Relaxed structures from a DFT study of these cases, among others:
- an antiparallel bilayer of SnS2 on HfS2 in AbC AcB stacking; sites lettered from the bottom, anions in capitals, strained to a common lattice
- an antiparallel bilayer of SnS2 on HfS2 in AbC BaC stacking; sites lettered from the bottom, anions in capitals, strained to a common lattice
- an antiparallel bilayer of SnS2 on HfS2 midway between AbC AcB and AbC BaC stacking; sites lettered from the bottom, anions in capitals, strained to a common lattice
- an antiparallel bilayer of SnS2 on HfS2 in AbC CbA stacking; sites lettered from the bottom, anions in capitals, strained to a common lattice
- an antiparallel bilayer of SnS2 on HfS2 sliding from AbC AcB to AbC BaC stacking; sites lettered from the bottom, anions in capitals, strained to a common lattice
- an antiparallel bilayer of SnS2 on HfS2 with its upper layer shifted 1/6 of the cell's long diagonal from AbC CbA stacking; sites lettered from the bottom, anions in capitals, strained to a common lattice
- an antiparallel bilayer of SnS2 on HfS2 with its upper layer shifted 5/12 of the cell's long diagonal from AbC CbA stacking; sites lettered from the bottom, anions in capitals, strained to a common lattice
- an antiparallel bilayer of SnS2 on HfS2 with its upper layer shifted 7/12 of the cell's long diagonal from AbC CbA stacking; sites lettered from the bottom, anions in capitals, strained to a common lattice

They can include metastable forms, forms that only their symmetry keeps from distorting, and reference structures, such as a clean host or a free molecule. Many lattices were held, and may come from another functional.

A free-standing sheet (1 Hf, 4 S and 1 Sn atoms), relaxed in r2SCAN+rVV10:
6
Lattice="3.153 -1.8204 0 3.153 1.8204 0 0 0 24" pbc="T T F"
S 0 0 7.262
Hf 2.102 0 8.694
S 4.204 0 10.126
S 4.204 0 13.793
Sn 2.102 0 15.266
S 0 0 16.739

A free-standing sheet (1 Hf, 4 S and 1 Sn atoms), relaxed in r2SCAN+rVV10 with the layers' lateral shift held:
6
Lattice="3.153 -1.8204 0 3.153 1.8204 0 0 0 24" pbc="T T F"
S 0.001 0 7.389
Hf 2.105 0 8.821
S 4.201 0 10.253
S 5.261 0 13.666
Sn 3.151 0 15.139
S 1.047 0 16.612

A free-standing sheet (1 Hf, 4 S and 1 Sn atoms), relaxed in r2SCAN+rVV10:
6
Lattice="3.153 -1.8204 0 3.153 1.8204 0 0 0 24" pbc="T T F"
S 0 0 7.569
Hf 2.102 0 9.001
S 4.204 0 10.433
S 0 0 13.486
Sn 4.204 0 14.959
S 2.102 0 16.431

A free-standing sheet (1 Hf, 4 S and 1 Sn atoms), relaxed in r2SCAN+rVV10 with the layers' lateral shift held:
6
Lattice="3.153 -1.8204 0 3.153 1.8204 0 0 0 24" pbc="T T F"
S 6.305 0 7.535
Hf 2.101 0 8.967
S 4.205 0 10.399
S 0.524 0 13.519
Sn 4.73 0 14.992
S 2.628 0 16.465

A free-standing sheet (1 Hf, 4 S and 1 Sn atoms), relaxed in r2SCAN+rVV10 with the layers' lateral shift held:
6
Lattice="3.153 -1.8204 0 3.153 1.8204 0 0 0 24" pbc="T T F"
S 0 0 7.502
Hf 2.102 0 8.934
S 4.204 0 10.366
S 1.053 0 13.552
Sn 5.254 0 15.026
S 3.151 0 16.498

A free-standing sheet (1 Hf, 4 S and 1 Sn atoms), relaxed in r2SCAN+rVV10 with the layers' lateral shift held:
6
Lattice="3.153 -1.8204 0 3.153 1.8204 0 0 0 24" pbc="T T F"
S 0 0 7.512
Hf 2.103 0 8.944
S 4.203 0 10.376
S 1.581 0 13.543
Sn 5.779 0 15.016
S 3.676 0 16.488

A free-standing sheet (1 Hf, 4 S and 1 Sn atoms), relaxed in r2SCAN+rVV10:
6
Lattice="3.153 -1.8204 0 3.153 1.8204 0 0 0 24" pbc="T T F"
S 0 0 7.534
Hf 2.102 0 8.966
S 4.204 0 10.398
S 2.102 0 13.521
Sn 0 0 14.994
S 4.204 0 16.466

A free-standing sheet (1 Hf, 4 S and 1 Sn atoms), relaxed in r2SCAN+rVV10 with the layers' lateral shift held:
6
Lattice="3.153 -1.8204 0 3.153 1.8204 0 0 0 24" pbc="T T F"
S 0 0 7.383
Hf 2.099 0 8.815
S 4.207 0 10.247
S 3.145 0 13.671
Sn 1.054 0 15.144
S 5.26 0 16.617

A free-standing sheet (1 Hf, 4 S and 1 Sn atoms), relaxed in rev-vdW-DF2:
6
Lattice="3.1568 -1.8226 0 3.1568 1.8226 0 0 0 24" pbc="T T F"
S 0 0 7.279
Hf 2.105 0 8.72
S 4.209 0 10.161
S 4.209 0 13.726
Sn 2.105 0 15.225
S 0 0 16.723

A free-standing sheet (1 Hf, 4 S and 1 Sn atoms), relaxed in rev-vdW-DF2 with the layers' lateral shift held:
6
Lattice="3.1568 -1.8226 0 3.1568 1.8226 0 0 0 24" pbc="T T F"
S 0 0 7.4
Hf 2.107 0 8.841
S 4.206 0 10.283
S 5.269 0 13.605
Sn 3.154 0 15.104
S 1.047 0 16.601

A free-standing sheet (1 Hf, 4 S and 1 Sn atoms), relaxed in rev-vdW-DF2:
6
Lattice="3.1568 -1.8226 0 3.1568 1.8226 0 0 0 24" pbc="T T F"
S 0 0 7.578
Hf 2.105 0 9.019
S 4.209 0 10.462
S 0 0 13.427
Sn 4.209 0 14.926
S 2.105 0 16.422

A free-standing sheet (1 Hf, 4 S and 1 Sn atoms), relaxed in rev-vdW-DF2 with the layers' lateral shift held:
6
Lattice="3.1568 -1.8226 0 3.1568 1.8226 0 0 0 24" pbc="T T F"
S 6.313 0 7.543
Hf 2.104 0 8.985
S 4.21 0 10.427
S 0.525 0 13.461
Sn 4.736 0 14.96
S 2.631 0 16.457

A free-standing sheet (1 Hf, 4 S and 1 Sn atoms), relaxed in rev-vdW-DF2 with the layers' lateral shift held:
6
Lattice="3.1568 -1.8226 0 3.1568 1.8226 0 0 0 24" pbc="T T F"
S -0.001 0 7.512
Hf 2.105 0 8.953
S 4.209 0 10.395
S 1.055 0 13.493
Sn 5.261 0 14.992
S 3.155 0 16.489

A free-standing sheet (1 Hf, 4 S and 1 Sn atoms), relaxed in rev-vdW-DF2 with the layers' lateral shift held:
6
Lattice="3.1568 -1.8226 0 3.1568 1.8226 0 0 0 24" pbc="T T F"
S 0 0 7.521
Hf 2.106 0 8.962
S 4.208 0 10.404
S 1.583 0 13.484
Sn 5.786 0 14.983
S 3.68 0 16.48

A free-standing sheet (1 Hf, 4 S and 1 Sn atoms), relaxed in rev-vdW-DF2:
6
Lattice="3.1568 -1.8226 0 3.1568 1.8226 0 0 0 24" pbc="T T F"
S 0 0 7.543
Hf 2.105 0 8.983
S 4.209 0 10.426
S 2.105 0 13.462
Sn 0 0 14.961
S 4.209 0 16.458

A free-standing sheet (1 Hf, 4 S and 1 Sn atoms), relaxed in rev-vdW-DF2 with the layers' lateral shift held:
6
Lattice="3.1568 -1.8226 0 3.1568 1.8226 0 0 0 24" pbc="T T F"
S 0 0 7.394
Hf 2.101 0 8.835
S 4.212 0 10.277
S 3.148 0 13.611
Sn 1.055 0 15.11
S 5.267 0 16.608

A free-standing sheet (1 Hf, 4 S and 1 Sn atoms), relaxed in optB86b-vdW:
6
Lattice="3.152 -1.8198 0 3.152 1.8198 0 0 0 24" pbc="T T F"
S 0 0 7.275
Hf 2.101 0 8.719
S 4.203 0 10.163
S 4.203 0 13.728
Sn 2.101 0 15.228
S 0 0 16.726

A free-standing sheet (1 Hf, 4 S and 1 Sn atoms), relaxed in optB86b-vdW with the layers' lateral shift held:
6
Lattice="3.152 -1.8198 0 3.152 1.8198 0 0 0 24" pbc="T T F"
S 0 0 7.396
Hf 2.104 0 8.839
S 4.199 0 10.283
S 5.261 0 13.608
Sn 3.149 0 15.108
S 1.046 0 16.606

A free-standing sheet (1 Hf, 4 S and 1 Sn atoms), relaxed in optB86b-vdW:
6
Lattice="3.152 -1.8198 0 3.152 1.8198 0 0 0 24" pbc="T T F"
S 0 0 7.571
Hf 2.101 0 9.015
S 4.203 0 10.459
S 0 0 13.434
Sn 4.203 0 14.932
S 2.101 0 16.429

A free-standing sheet (1 Hf, 4 S and 1 Sn atoms), relaxed in optB86b-vdW with the layers' lateral shift held:
6
Lattice="3.152 -1.8198 0 3.152 1.8198 0 0 0 24" pbc="T T F"
S 6.303 0 7.536
Hf 2.101 0 8.98
S 4.204 0 10.425
S 0.524 0 13.468
Sn 4.729 0 14.967
S 2.628 0 16.464

A free-standing sheet (1 Hf, 4 S and 1 Sn atoms), relaxed in optB86b-vdW with the layers' lateral shift held:
6
Lattice="3.152 -1.8198 0 3.152 1.8198 0 0 0 24" pbc="T T F"
S -0.001 0 7.505
Hf 2.102 0 8.949
S 4.203 0 10.393
S 1.053 0 13.499
Sn 5.253 0 14.998
S 3.15 0 16.496

A free-standing sheet (1 Hf, 4 S and 1 Sn atoms), relaxed in optB86b-vdW with the layers' lateral shift held:
6
Lattice="3.152 -1.8198 0 3.152 1.8198 0 0 0 24" pbc="T T F"
S 0 0 7.515
Hf 2.103 0 8.958
S 4.201 0 10.403
S 1.581 0 13.489
Sn 5.777 0 14.988
S 3.674 0 16.486

A free-standing sheet (1 Hf, 4 S and 1 Sn atoms), relaxed in optB86b-vdW:
6
Lattice="3.152 -1.8198 0 3.152 1.8198 0 0 0 24" pbc="T T F"
S 0 0 7.534
Hf 2.101 0 8.977
S 4.203 0 10.422
S 2.101 0 13.47
Sn 0 0 14.969
S 4.203 0 16.467

A free-standing sheet (1 Hf, 4 S and 1 Sn atoms), relaxed in optB86b-vdW with the layers' lateral shift held:
6
Lattice="3.152 -1.8198 0 3.152 1.8198 0 0 0 24" pbc="T T F"
S 0 0 7.39
Hf 2.098 0 8.833
S 4.206 0 10.277
S 3.143 0 13.614
Sn 1.054 0 15.114
S 5.259 0 16.612

A free-standing sheet (1 Hf, 4 S and 1 Sn atoms), relaxed in LDA:
6
Lattice="3.1099 -1.7955 0 3.1099 1.7955 0 0 0 24" pbc="T T F"
S 0 0 7.349
Hf 2.073 0 8.779
S 4.147 0 10.21
S 4.147 0 13.687
Sn 2.073 0 15.171
S 0 0 16.652

A free-standing sheet (1 Hf, 4 S and 1 Sn atoms), relaxed in LDA with the layers' lateral shift held:
6
Lattice="3.1099 -1.7955 0 3.1099 1.7955 0 0 0 24" pbc="T T F"
S 0 0 7.48
Hf 2.076 0 8.91
S 4.144 0 10.342
S 5.189 0 13.556
Sn 3.108 0 15.04
S 1.033 0 16.521

A free-standing sheet (1 Hf, 4 S and 1 Sn atoms), relaxed in LDA:
6
Lattice="3.1099 -1.7955 0 3.1099 1.7955 0 0 0 24" pbc="T T F"
S 0 0 7.68
Hf 2.073 0 9.11
S 4.147 0 10.544
S 0 0 13.356
Sn 4.147 0 14.84
S 2.073 0 16.32

A free-standing sheet (1 Hf, 4 S and 1 Sn atoms), relaxed in LDA with the layers' lateral shift held:
6
Lattice="3.1099 -1.7955 0 3.1099 1.7955 0 0 0 24" pbc="T T F"
S 6.219 0 7.641
Hf 2.073 0 9.071
S 4.147 0 10.505
S 0.517 0 13.395
Sn 4.665 0 14.879
S 2.592 0 16.359

A free-standing sheet (1 Hf, 4 S and 1 Sn atoms), relaxed in LDA with the layers' lateral shift held:
6
Lattice="3.1099 -1.7955 0 3.1099 1.7955 0 0 0 24" pbc="T T F"
S 6.219 0 7.602
Hf 2.074 0 9.032
S 4.146 0 10.465
S 1.039 0 13.433
Sn 5.183 0 14.918
S 3.108 0 16.399

A free-standing sheet (1 Hf, 4 S and 1 Sn atoms), relaxed in LDA with the layers' lateral shift held:
6
Lattice="3.1099 -1.7955 0 3.1099 1.7955 0 0 0 24" pbc="T T F"
S 6.219 0 7.608
Hf 2.075 0 9.037
S 4.145 0 10.471
S 1.559 0 13.428
Sn 5.7 0 14.912
S 3.625 0 16.393

A free-standing sheet (1 Hf, 4 S and 1 Sn atoms), relaxed in LDA:
6
Lattice="3.1099 -1.7955 0 3.1099 1.7955 0 0 0 24" pbc="T T F"
S 0 0 7.627
Hf 2.073 0 9.056
S 4.147 0 10.491
S 2.073 0 13.408
Sn 0 0 14.893
S 4.147 0 16.374

A free-standing sheet (1 Hf, 4 S and 1 Sn atoms), relaxed in LDA with the layers' lateral shift held:
6
Lattice="3.1099 -1.7955 0 3.1099 1.7955 0 0 0 24" pbc="T T F"
S 0.001 0 7.471
Hf 2.07 0 8.901
S 4.149 0 10.333
S 3.103 0 13.565
Sn 1.039 0 15.049
S 5.188 0 16.53

A free-standing sheet (1 Hf, 4 S and 1 Sn atoms), relaxed in r2SCAN+rVV10 with the layers' lateral shift held:
6
Lattice="3.153 -1.8204 0 3.153 1.8204 0 0 0 24" pbc="T T F"
S 3.153 1.819 7.453
Hf 2.102 -0.002 8.885
S 4.204 0.003 10.317
S 1.052 0.448 13.601
Sn 5.254 0.457 15.075
S 3.152 0.46 16.547
